Relaxed surfaces of NiO2 (R-3m)

Miller indices refer to the conventional cell with roughly a = 2.8 Å, c = 13.0 Å. A slab's termination, or an adsorbate's site, needn't be the most stable one. Unless it was free, the lattice is the bulk crystal's, which may come from another functional.

A (0001) slab (4 Ni and 8 O atoms), relaxed in r2SCAN+rVV10+U:
12
Lattice="2.7692 0 0 -1.3846 2.3982 0 0 0 29.0321" pbc="T T F"
O 0 0 6.989
Ni 0 1.599 7.935
O 1.385 0.799 8.879
O 0 1.599 11.378
Ni 1.385 0.799 12.322
O 0 0 13.266
O 1.385 0.799 15.766
Ni 0 0 16.71
O 0 1.599 17.654
O 0 0 20.154
Ni 0 1.599 21.097
O 1.385 0.799 22.043

A (0001) slab (6 Ni and 12 O atoms), relaxed in r2SCAN+rVV10+U with the first 6 atoms held:
18
Lattice="2.7692 0 0 -1.3846 2.3982 0 0 0 37.808" pbc="T T F"
O 1.385 0.799 15.766
Ni 0 0 16.71
O 0 1.599 17.654
O 0 0 20.154
Ni 0 1.599 21.098
O 1.385 0.799 22.042
O 0 0 6.989
Ni 0 1.599 7.935
O 1.385 0.799 8.879
O 0 1.599 11.378
Ni 1.385 0.799 12.322
O 0 0 13.266
O 0 1.599 24.542
Ni 1.385 0.799 25.486
O 0 0 26.43
O 1.385 0.799 28.929
Ni 0 0 29.873
O 0 1.599 30.819
